Relaxed structures from a DFT study of these cases:
- an O vacancy with added H and F near the interface of amorphous Al2O3 on amorphous InGaZnO4
- an O vacancy near the interface of amorphous Al2O3 on amorphous InGaZnO4

They can include metastable forms and reference structures, such as a clean host or a free molecule. Learned potentials proposed many of the starting structures, and made any amorphous part.

A periodic cell (Al52FGa20HIn20O157Zn20, charge +2), relaxed in HSE06:
271
Lattice="11 0 0 0 11 0 0 0 25.6374" pbc="T T T"
Ga 8.3 3.646 0.095
O 7.617 9.473 0.229
O 0.218 9.872 0.176
H 8.713 6.124 0.366
In 2.63 3.956 0.454
O 5.794 7.197 0.599
Zn 6.716 0.112 0.651
Zn 3.556 0.549 0.686
O 9.036 5.424 0.945
O 1.43 7.765 0.93
In 3.697 7.586 1.027
O 5.809 3.208 1.127
Ga 5.708 5.294 1.059
O 3.852 5.455 1.219
In 9.402 9.234 1.192
In 0.205 6.145 1.345
O 9.069 2.868 1.542
Zn 10.993 2.855 1.52
O 3.326 9.765 1.544
O 0.31 0.911 1.634
O 2.996 2.221 1.602
Zn 1.458 9.726 1.805
O 5.53 0.351 2.147
O 0.914 4.38 2.242
Ga 5.834 2.104 2.549
O 9.729 7.537 2.458
O 8.831 10.576 2.666
O 6.414 5.578 2.822
Zn 8.414 5.908 3.01
Ga 10.43 0.35 3.144
O 4.392 7.75 3.053
Ga 2.908 2.029 3.42
In 4.353 9.925 3.419
Zn 8.831 2.888 3.47
O 1.111 6.691 3.507
O 0.438 9.727 3.468
O 7.189 1.946 3.767
O 4.646 2.683 3.865
Ga 10.813 7.959 3.929
O 2.913 0.321 4.035
Zn 5.042 4.716 4.01
Ga 1.375 4.823 3.995
O 9.252 4.6 4.195
Zn 2.944 7.116 4.211
In 6.08 7.435 4.319
O 6.161 9.504 4.333
O 10.122 1.607 4.382
O 1.751 2.975 4.431
O 3.225 5.204 4.542
In 7.615 10.966 4.455
O 7.971 6.976 4.964
Zn 1.677 10.148 5.011
O 3.041 8.8 5.111
Ga 5.709 2.395 5.53
O 6.209 4.186 5.505
Zn 0.117 2.769 5.665
O 10.722 8.049 5.7
O 0.819 4.86 5.831
O 8.964 10.188 5.83
In 8.25 5.043 5.93
O 6.668 0.957 6.085
O 5.132 6.827 6.099
In 2.763 3.972 6.328
O 4.121 2.271 6.548
Zn 0.316 6.481 6.722
In 8.779 8.252 6.678
O 1.004 10.673 6.759
In 3.946 8.269 6.938
Zn 2.76 0.874 7.112
O 9.734 2.494 7.137
In 9.961 0.389 7.195
O 1.472 2.501 7.188
O 9.419 6.277 7.337
O 4.223 10.35 7.334
Zn 5.636 5.373 7.395
O 1.842 7.573 7.577
O 7.448 4.448 7.761
O 7.048 8.797 7.788
In 6.401 10.828 7.797
O 3.97 4.47 7.94
Ga 0.945 9.174 7.869
O 10.207 8.923 8.435
In 8.038 2.577 8.542
Ga 4.358 2.709 8.527
O 8.367 0.378 8.553
O 6.032 1.916 8.657
In 0.229 3.048 8.796
Zn 8.546 5.548 8.995
O 4.232 8.279 9.045
O 3.31 1.146 9.084
Ga 3.892 10.17 9.229
O 10.892 0.982 9.305
O 5.923 6.069 9.291
O 1.995 9.704 9.347
O 9.447 3.854 9.628
Zn 2.274 7.527 9.575
In 6.321 8.118 9.632
O 5.659 10.401 9.886
Zn 1.617 0.497 10.005
O 1.624 3.917 10.015
Ga 9.996 7.975 10.063
O 8.329 7.111 10.185
O 4.469 3.417 10.357
Ga 4.703 5.272 10.391
O 0.47 6.948 10.374
In 9.336 0.26 10.537
Zn 6.002 1.381 10.572
O 7.925 1.803 10.699
O 3.202 6.382 10.789
Ga 2.817 3.022 11.176
O 9.752 9.383 11.278
O 2.079 1.408 11.599
In 1.188 5.357 11.619
In 9.139 3.12 11.704
O 3.411 9.34 11.824
O 5.414 5.911 12.045
Zn 7.501 6.393 11.968
Ga 4.225 7.5 11.99
O 5.92 8.437 11.972
O 5.192 1.227 12.278
O 10.949 3.704 12.293
Zn 5.041 10.318 12.331
O 10.079 1.039 12.462
O 2.8 4.212 12.543
O 8.087 4.678 12.476
Ga 0.878 1.243 12.955
Ga 9.806 8.931 13.081
O 8.302 7.795 13.238
Ga 2.292 9.119 13.297
Zn 4.331 4.861 13.441
O 0.543 8.283 13.407
O 3.243 7.362 13.512
Ga 5.947 2.028 13.703
O 0.592 5.622 13.65
O 7.81 2.213 13.775
Ga 6.682 8.455 13.795
O 1.496 10.752 13.847
O 5.866 3.827 14.039
Al 0.042 4.013 14.093
Al 7.721 4.099 14.098
O 6.255 10.206 14.067
O 0.786 2.4 14.338
O 9.508 10.012 14.539
Al 0.646 7.001 14.643
In 9.295 1.12 14.793
O 9.407 3.848 14.864
O 7.436 5.599 15.081
O 3.07 9.245 15.097
O 5.723 7.618 15.234
O 4.105 5.7 15.339
Al 3.617 7.518 15.318
O 5.327 1.463 15.388
O 10.187 7.274 15.575
Al 1.888 10.451 15.595
Al 6.183 10.941 15.671
O 3.039 3.388 15.784
Al 5.796 5.712 15.846
O 1.957 6.781 15.756
O 0.657 4.257 16.019
Al 8.641 6.513 16.044
Al 9.804 9.011 15.999
Al 1.364 2.511 16.062
Al 2.433 5.044 16.058
O 7.825 0.334 16.22
O 2.194 0.99 16.291
O 8.174 8.274 16.338
Al 4.577 2.779 16.394
O 0.429 9.687 16.36
O 10.483 1.895 16.504
Al 9.786 3.604 16.681
O 5.715 4.125 16.799
O 5.527 9.764 16.793
Al 6.5 8.228 16.925
O 8.055 2.85 17.24
O 8.937 5.187 17.209
O 3.946 7.678 17.267
O 6.646 6.401 17.386
Al 7.272 4.373 17.615
O 2.697 10.173 17.707
Al 7.884 1.19 17.763
O 2.482 5.209 17.83
Al 4.161 9.328 17.805
O 4.246 1.938 17.899
O 1.512 2.587 18.042
Al 2.599 1.049 18.119
Al 0.959 9.587 18.069
Al 2.71 6.879 18.285
O 10.309 3.543 18.517
O 1.355 7.946 18.548
O 6.461 0.564 18.631
Al 10.864 1.809 18.62
O 10.188 9.1 18.581
Al 1.155 4.302 18.66
O 6.742 8.51 18.704
O 0.837 0.219 18.825
O 9.297 0.85 18.759
O 0.132 5.738 19.009
Al 7.222 6.808 19.139
O 7.479 4.75 19.34
Al 9.456 5.056 19.275
Al 10.696 7.452 19.3
Al 5.069 1.514 19.423
O 8.95 6.841 19.368
O 4.554 9.373 19.591
Al 9.482 10.33 19.628
Al 6.376 9.997 19.738
O 3.335 0.869 19.872
O 3.492 6.741 19.879
O 1.946 4.218 20.32
O 5.973 6.41 20.345
O 5.941 2.835 20.378
O 0.454 1.939 20.451
O 7.985 10.192 20.463
Al 0.957 0.22 20.7
Al 6.147 4.651 20.745
Al 4.856 7.784 20.652
O 2.029 9.757 20.835
O 5.586 0.371 20.885
Al 3.72 10.432 20.916
O 9.732 4.723 21.042
Al 2.989 5.482 21.001
O 0.1 7.505 21.026
O 10.421 10.407 21.073
O 6.193 8.802 21.424
Al 1.344 3.007 21.464
O 4.4 4.583 21.623
Al 6.543 1.72 21.681
Al 1.674 8.16 21.728
Al 0.115 5.784 21.832
O 3.647 8.291 21.93
O 1.894 6.319 22.088
Al 7.599 9.6 22.059
O 8.223 2.239 22.181
Al 8.792 3.981 22.335
O 7.181 4.79 22.277
O 0.998 0.447 22.534
O 2.718 2.413 22.48
O 0.566 4.036 22.624
O 3.854 10.899 22.725
Al 10.618 10.233 22.83
Al 4.151 3.351 22.865
O 9.058 9.083 22.919
O 7.103 0.098 23.032
O 5.598 2.336 23.069
O 10.117 6.079 23.249
Al 2.47 0.831 23.297
O 0.759 8.832 23.296
Al 4.279 7.982 23.522
O 5.106 6.493 23.558
Al 9.32 7.507 23.638
Al 5.369 10.87 23.631
Al 8.417 1.297 23.712
Al 6.613 5.735 23.668
O 9.921 0.442 24.117
O 9.286 3.702 24.093
O 5.516 9.167 24.143
O 7.665 7.116 24.15
Al 0.062 4.034 24.279
O 4.087 3.482 24.63
O 3.036 8.216 24.712
O 2.108 0.456 24.953
Al 5.686 2.61 24.992
Al 1.337 8.628 24.956
O 5.157 0.799 25.13
O 7.477 1.928 25.093
O 6.73 4.63 25.092
Al 6.638 8.212 25.125
O 0.49 2.564 25.221
O 1.009 5.113 25.311
F 9.951 7.72 25.281
Al 0.373 0.751 25.403

A periodic cell (Al52FGa20HIn20O157Zn20, charge +2), relaxed in HSE06:
271
Lattice="11 0 0 0 11 0 0 0 25.6374" pbc="T T T"
Ga 8.334 3.71 0.016
O 7.533 9.424 0.238
In 2.697 3.91 0.412
H 8.762 6.225 0.413
O 10.995 9.868 0.443
O 5.807 7.192 0.543
Zn 3.445 0.559 0.707
Zn 6.433 10.813 0.809
Ga 5.737 5.294 1.038
O 9.079 5.51 0.974
In 3.758 7.597 1.035
O 1.535 7.773 0.977
O 5.846 3.208 1.124
O 3.872 5.434 1.168
Zn 10.984 3.067 1.317
In 9.256 9.213 1.288
In 0.18 6.261 1.431
O 0.226 1.159 1.533
O 9.079 2.97 1.488
O 3.066 2.226 1.633
O 3.358 9.793 1.558
Zn 1.461 9.576 1.702
O 0.992 4.512 2.171
O 5.519 0.372 2.322
O 9.696 7.575 2.546
Ga 5.865 2.146 2.57
O 8.798 10.649 2.701
O 6.416 5.605 2.809
Ga 10.444 0.43 3.034
Zn 8.405 5.909 3.018
O 4.408 7.767 3.066
Ga 2.935 2.071 3.443
Zn 8.879 2.91 3.42
O 0.448 9.808 3.427
In 4.31 9.945 3.498
O 1.087 6.769 3.556
O 7.215 2.025 3.792
O 4.667 2.745 3.875
Zn 5.045 4.766 4.003
Ga 1.387 4.877 3.97
Ga 10.81 8.064 3.974
O 2.927 0.392 4.125
O 9.27 4.619 4.195
Zn 2.939 7.159 4.218
O 10.146 1.626 4.346
O 1.743 3.038 4.389
In 6.088 7.467 4.35
O 6.154 9.528 4.377
In 7.604 0.018 4.463
O 3.227 5.252 4.538
O 7.969 6.993 4.998
Zn 1.633 10.211 4.993
O 3.016 8.853 5.107
Ga 5.719 2.451 5.533
O 6.201 4.25 5.522
Zn 0.117 2.796 5.625
O 10.733 8.129 5.747
O 0.825 4.901 5.816
O 8.93 10.209 5.849
In 8.265 5.052 5.933
O 6.665 1.006 6.097
O 5.109 6.861 6.107
In 2.757 4.017 6.323
O 4.12 2.317 6.541
Zn 0.315 6.51 6.711
In 8.765 8.277 6.7
O 0.991 10.705 6.761
In 3.925 8.298 6.941
Zn 2.764 0.901 7.075
O 9.729 2.523 7.116
In 9.952 0.42 7.174
O 1.467 2.528 7.153
O 9.427 6.297 7.338
O 4.224 10.375 7.329
Zn 5.633 5.391 7.382
O 1.841 7.596 7.574
O 7.453 4.463 7.762
O 7.038 8.823 7.811
Ga 0.924 9.191 7.848
In 6.392 10.853 7.797
O 3.96 4.499 7.952
O 10.196 8.938 8.446
O 8.359 0.402 8.543
In 8.03 2.591 8.534
Ga 4.344 2.728 8.52
O 6.019 1.939 8.661
In 0.227 3.063 8.765
Zn 8.551 5.56 8.989
O 4.22 8.306 9.049
O 3.288 1.168 9.061
Ga 3.878 10.198 9.221
O 10.873 1.006 9.296
O 5.911 6.083 9.281
O 1.982 9.72 9.331
O 9.453 3.866 9.62
Zn 2.264 7.558 9.578
In 6.303 8.128 9.637
O 5.633 10.433 9.903
Zn 1.598 0.514 9.979
O 1.62 3.915 10.002
Ga 9.987 7.978 10.06
O 8.322 7.108 10.188
O 4.454 3.42 10.36
Ga 4.684 5.276 10.363
O 0.462 6.952 10.368
In 9.319 0.264 10.521
Zn 5.984 1.42 10.579
O 7.915 1.816 10.693
O 3.186 6.382 10.777
Ga 2.8 3.015 11.175
O 9.731 9.387 11.271
O 2.074 1.393 11.591
In 1.174 5.35 11.597
In 9.154 3.122 11.676
O 3.396 9.324 11.824
O 5.403 5.906 12.028
Zn 7.494 6.375 11.957
Ga 4.213 7.494 11.977
O 5.908 8.434 11.957
O 5.162 1.229 12.28
O 10.979 3.645 12.276
Zn 5.035 10.317 12.289
O 10.06 1.024 12.46
O 2.773 4.204 12.549
O 8.09 4.66 12.469
Ga 0.864 1.222 12.938
Ga 9.788 8.93 13.068
O 8.287 7.784 13.235
Ga 2.281 9.102 13.293
Zn 4.316 4.862 13.418
O 0.527 8.273 13.389
O 3.237 7.341 13.503
O 0.518 5.606 13.609
Ga 5.907 2.019 13.715
O 7.766 2.184 13.777
Ga 6.664 8.444 13.782
O 1.482 10.733 13.843
O 5.848 3.828 14.033
Al 0.05 3.972 14.073
Al 7.713 4.06 14.079
O 6.239 10.191 14.065
O 0.78 2.351 14.345
O 9.498 10.012 14.527
Al 0.62 6.977 14.608
In 9.28 1.126 14.782
O 9.406 3.768 14.835
O 7.442 5.554 15.074
O 3.04 9.214 15.104
O 5.717 7.58 15.221
O 4.082 5.67 15.346
Al 3.591 7.485 15.31
O 5.309 1.44 15.404
O 10.175 7.264 15.557
Al 1.858 10.426 15.588
O 1.93 6.744 15.715
Al 6.18 10.919 15.67
O 3.026 3.361 15.822
Al 5.786 5.66 15.811
O 0.643 4.229 15.967
Al 8.634 6.498 16.024
Al 9.787 9 15.973
Al 1.365 2.474 16.07
Al 2.397 5.017 16.055
O 7.821 0.322 16.224
O 2.193 0.947 16.313
O 8.164 8.257 16.323
Al 4.559 2.738 16.427
O 0.403 9.671 16.373
O 10.501 1.881 16.537
Al 9.812 3.596 16.653
O 5.71 4.084 16.791
O 5.521 9.731 16.787
Al 6.493 8.192 16.908
O 8.081 2.834 17.233
O 8.969 5.17 17.175
O 3.916 7.649 17.256
O 6.654 6.356 17.358
Al 7.283 4.355 17.572
O 2.672 10.119 17.745
Al 7.874 1.177 17.769
O 2.365 5.216 17.83
Al 4.152 9.299 17.797
O 4.234 1.89 17.932
Al 2.587 1.001 18.149
O 1.522 2.558 18.055
Al 0.934 9.558 18.085
Al 2.703 6.859 18.298
O 10.364 3.586 18.502
O 1.284 7.864 18.513
O 6.459 0.529 18.643
Al 10.865 1.801 18.596
O 10.172 9.105 18.615
O 6.751 8.454 18.692
O 0.817 0.208 18.834
O 9.288 0.874 18.779
Al 1.196 4.237 18.767
Al 7.228 6.751 19.108
O 7.476 4.702 19.303
Al 9.424 4.978 19.319
O 8.979 6.769 19.283
Al 10.664 7.462 19.326
Al 5.051 1.442 19.456
O 0.211 5.658 19.497
O 4.567 9.327 19.571
Al 9.487 10.354 19.649
Al 6.379 9.943 19.735
O 3.33 0.793 19.911
O 3.551 6.691 19.85
O 2.142 4.092 20.304
O 6.007 6.348 20.337
O 5.958 2.761 20.4
O 0.475 1.954 20.472
O 7.982 10.185 20.46
Al 4.902 7.741 20.625
Al 0.951 0.224 20.712
Al 6.158 4.586 20.745
O 1.974 9.718 20.797
O 5.584 0.283 20.912
Al 3.044 5.445 20.995
O 10.993 7.638 21.042
Al 3.693 10.318 20.968
O 9.577 4.64 21.055
O 10.401 10.445 21.103
O 6.247 8.732 21.392
Al 1.384 3.016 21.488
Al 0.073 5.79 21.538
Al 6.58 1.621 21.667
O 4.437 4.524 21.651
Al 1.61 8.171 21.698
O 1.886 6.377 21.937
O 3.687 8.382 21.859
Al 7.615 9.569 22.054
O 8.241 2.162 22.208
O 7.133 4.672 22.304
Al 8.752 3.89 22.37
O 1.011 0.353 22.548
O 2.692 2.395 22.546
O 0.622 4.192 22.49
O 3.791 10.878 22.788
Al 4.192 3.248 22.852
O 9.087 9.105 22.925
Al 10.657 10.16 22.85
O 7.136 0.041 23.048
O 5.537 2.074 23.057
O 10.175 6.115 23.101
Al 2.417 0.824 23.355
O 5.186 6.557 23.401
Al 4.328 8.022 23.444
O 0.764 8.691 23.367
Al 6.635 5.729 23.628
Al 9.366 7.518 23.602
Al 5.358 10.979 23.612
Al 8.411 1.214 23.731
O 7.686 7.13 24.041
O 9.376 3.862 24.077
Al 0.068 4.659 24.095
O 5.499 9.221 24.117
O 9.963 0.456 24.167
O 4.212 3.473 24.601
O 3.106 7.93 24.653
Al 1.384 7.693 24.765
O 1.956 0.638 25.018
O 7.504 2.05 24.985
Al 5.727 2.543 25.043
O 0.86 5.999 25.018
Al 6.621 8.181 25.021
O 6.779 4.724 25.111
O 5.157 0.763 25.223
O 0.845 3.43 25.223
F 9.847 7.745 25.28
Al 0.254 0.501 25.507

A periodic cell (Al52FGa20HIn20O157Zn20, charge +1, net moment 1 μB), relaxed in HSE06:
271
Lattice="11 0 0 0 11 0 0 0 25.6374" pbc="T T T"
H 10.448 9.634 0.09
Ga 8.334 3.779 0.239
O 7.516 9.449 0.389
Zn 6.845 0.263 0.539
In 2.572 3.934 0.467
O 5.738 7.172 0.615
Zn 3.613 0.528 0.68
O 9.056 5.362 0.986
O 1.345 7.705 0.959
O 5.809 3.21 1.144
Ga 5.669 5.266 1.066
In 3.62 7.529 1.051
O 3.814 5.414 1.256
In 0.017 6.11 1.301
O 3.28 9.723 1.52
O 0.258 0.816 1.573
O 2.975 2.188 1.61
O 9.021 2.719 1.588
Zn 10.945 2.799 1.612
Zn 1.395 9.576 1.771
O 5.527 0.352 2.064
O 0.895 4.369 2.213
In 7.89 8.721 2.323
Ga 5.798 2.084 2.552
O 9.622 7.424 2.65
Zn 8.415 5.671 2.842
O 8.679 10.564 2.83
O 6.368 5.504 2.852
Ga 10.358 0.22 3.056
O 4.361 7.727 3.078
In 4.385 9.896 3.344
Ga 2.878 1.983 3.415
Zn 8.799 2.806 3.51
O 0.423 9.673 3.467
O 1.116 6.673 3.572
O 7.084 1.984 3.875
O 4.599 2.661 3.868
O 2.969 0.281 4.05
Zn 4.989 4.662 4.008
Ga 1.353 4.803 3.975
Ga 10.798 7.907 3.988
O 6.337 9.436 4.06
O 9.186 4.528 4.235
O 10.099 1.499 4.33
Zn 2.928 7.103 4.267
In 6.066 7.323 4.345
O 1.701 2.931 4.407
In 7.651 0.04 4.617
O 3.193 5.168 4.563
Zn 1.682 10.123 4.975
O 7.895 6.985 5.221
O 3.06 8.794 5.16
Ga 5.69 2.381 5.517
Zn 0.085 2.676 5.632
O 6.139 4.188 5.564
O 0.787 4.808 5.825
O 10.749 8.052 5.775
In 8.244 5.037 5.967
O 8.943 10.165 5.968
O 5.079 6.81 6.122
O 6.598 0.925 6.166
In 2.728 3.931 6.319
O 4.096 2.237 6.548
Zn 0.325 6.427 6.727
In 8.772 8.215 6.767
O 1.025 10.639 6.758
In 3.934 8.25 6.989
Zn 2.759 0.822 7.11
O 9.722 2.429 7.141
O 1.446 2.451 7.177
In 9.987 0.33 7.307
Zn 5.608 5.318 7.373
O 9.471 6.239 7.413
O 4.24 10.323 7.396
O 1.856 7.518 7.608
O 7.456 4.422 7.789
Ga 0.94 9.111 7.82
O 3.928 4.437 7.948
O 7.041 8.803 7.886
In 6.382 10.82 7.907
Ga 4.329 2.68 8.512
O 10.213 8.932 8.47
O 8.346 0.368 8.631
In 8.035 2.555 8.553
O 6.017 1.919 8.683
In 0.23 3.03 8.78
Zn 8.565 5.517 9.023
O 3.277 1.136 9.088
O 4.234 8.266 9.106
O 10.864 0.97 9.345
O 5.899 6.027 9.277
O 1.974 9.672 9.332
Ga 3.87 10.151 9.286
O 9.459 3.819 9.637
Zn 2.254 7.533 9.607
In 6.311 8.055 9.67
Zn 1.593 0.461 9.998
O 1.617 3.9 10.013
O 5.602 10.444 9.992
Ga 9.99 7.974 10.09
O 8.331 7.085 10.209
O 4.464 3.385 10.363
Ga 4.682 5.243 10.383
O 0.461 6.95 10.408
In 9.3 0.261 10.598
Zn 5.954 1.485 10.611
O 7.902 1.817 10.749
O 3.186 6.358 10.798
Ga 2.804 2.996 11.171
O 9.743 9.379 11.312
O 2.06 1.385 11.586
In 1.203 5.352 11.62
In 9.152 3.129 11.709
O 3.419 9.324 11.807
O 5.407 5.894 12.031
Zn 7.499 6.387 11.989
Ga 4.226 7.483 11.985
O 5.935 8.409 11.969
Zn 5.085 10.318 12.235
O 5.163 1.241 12.313
O 10.957 3.715 12.295
O 10.081 1.04 12.513
O 2.808 4.191 12.536
O 8.085 4.672 12.478
Ga 0.895 1.238 12.97
Ga 9.821 8.913 13.114
O 8.311 7.784 13.254
Ga 2.316 9.12 13.296
Zn 4.335 4.842 13.439
O 0.565 8.283 13.417
O 3.253 7.361 13.512
Ga 5.952 2.026 13.721
O 0.62 5.63 13.655
O 7.814 2.213 13.797
Ga 6.696 8.464 13.798
O 1.524 10.752 13.85
O 5.877 3.829 14.044
O 6.287 10.218 14.049
Al 0.072 4.02 14.093
Al 7.734 4.094 14.102
O 0.86 2.431 14.317
O 9.529 9.991 14.569
Al 0.67 7.005 14.657
In 9.301 1.094 14.783
O 9.432 3.861 14.849
O 7.452 5.603 15.07
O 3.109 9.251 15.085
O 5.735 7.622 15.224
O 4.125 5.705 15.329
Al 3.647 7.525 15.315
O 5.346 1.458 15.405
O 10.213 7.273 15.597
Al 1.936 10.458 15.595
Al 6.205 10.936 15.663
O 3.072 3.395 15.78
Al 5.815 5.716 15.838
O 1.986 6.789 15.763
Al 1.396 2.517 16.048
O 0.689 4.262 16.015
Al 8.655 6.516 16.039
Al 2.465 5.05 16.055
Al 9.835 9.012 16.05
O 7.846 0.323 16.216
O 2.238 1.003 16.28
O 8.189 8.272 16.332
O 0.478 9.69 16.343
Al 4.599 2.78 16.4
O 10.505 1.889 16.451
Al 9.798 3.586 16.657
O 5.732 4.129 16.789
O 5.546 9.761 16.78
Al 6.52 8.23 16.924
O 8.068 2.842 17.222
O 8.939 5.173 17.191
O 3.971 7.682 17.264
O 6.655 6.409 17.37
Al 7.279 4.362 17.61
O 2.739 10.187 17.69
Al 7.905 1.184 17.756
O 2.528 5.208 17.826
Al 4.194 9.329 17.812
O 4.28 1.959 17.913
O 1.535 2.593 18.025
Al 1.002 9.604 18.049
Al 2.636 1.067 18.114
Al 2.728 6.886 18.275
O 10.33 3.533 18.47
O 1.379 7.965 18.523
O 10.196 9.115 18.512
O 6.486 0.566 18.614
Al 10.893 1.812 18.626
Al 1.159 4.317 18.613
O 9.33 0.849 18.736
O 6.758 8.517 18.698
O 0.867 0.226 18.801
O 0.13 5.764 18.848
Al 7.226 6.808 19.131
Al 9.47 5.071 19.18
Al 10.707 7.455 19.229
O 7.486 4.769 19.32
O 8.961 6.855 19.315
Al 5.117 1.539 19.441
O 4.575 9.375 19.591
Al 9.511 10.331 19.611
Al 6.4 10.004 19.746
O 3.333 0.904 19.867
O 3.473 6.766 19.886
O 1.883 4.267 20.315
O 5.971 6.414 20.33
O 0.475 1.933 20.432
O 5.995 2.836 20.407
O 8.018 10.204 20.455
Al 1.014 0.217 20.676
Al 4.873 7.793 20.672
O 5.586 0.388 20.849
Al 6.171 4.652 20.761
O 2.086 9.754 20.785
O 9.807 4.705 20.904
Al 3.766 10.479 20.893
Al 2.979 5.496 20.997
O 0.129 7.474 20.952
O 10.476 10.39 21.041
O 6.223 8.821 21.416
Al 1.325 3.023 21.454
O 4.394 4.599 21.593
Al 1.705 8.161 21.675
Al 6.607 1.709 21.762
Al 0.098 5.777 21.752
O 3.654 8.247 21.947
O 1.861 6.296 22.101
Al 7.614 9.663 22.073
O 8.281 2.36 22.188
Al 8.892 4.182 22.331
O 7.225 4.873 22.269
O 1.056 0.45 22.502
O 2.72 2.47 22.465
O 0.483 4.009 22.624
O 3.882 10.919 22.695
Al 10.664 10.248 22.811
Al 4.158 3.407 22.88
O 9.082 9.106 22.932
O 7.034 0.142 22.961
O 9.829 5.952 23.037
O 5.635 2.457 23.072
O 0.813 8.814 23.182
Al 2.521 0.87 23.27
O 5.1 6.448 23.559
Al 9.27 7.478 23.602
Al 4.244 7.918 23.55
Al 5.377 10.838 23.636
Al 6.633 5.752 23.695
Al 8.692 1.717 23.805
O 10.023 0.555 24.104
O 9.322 3.552 24.144
O 7.637 7.174 24.168
O 5.448 9.138 24.172
Al 0.096 3.996 24.311
O 4.068 3.512 24.646
O 2.952 8.033 24.705
O 2.185 0.58 24.933
Al 1.215 8.325 24.854
Al 5.716 2.662 24.971
F 10.346 7.659 24.99
O 5.174 0.837 25.083
O 7.505 1.958 25.121
O 6.721 4.611 25.088
O 0.982 5.178 25.25
Al 6.598 8.224 25.167
O 0.575 2.618 25.31
Al 0.464 0.807 25.37
O 0.37 9.876 25.581
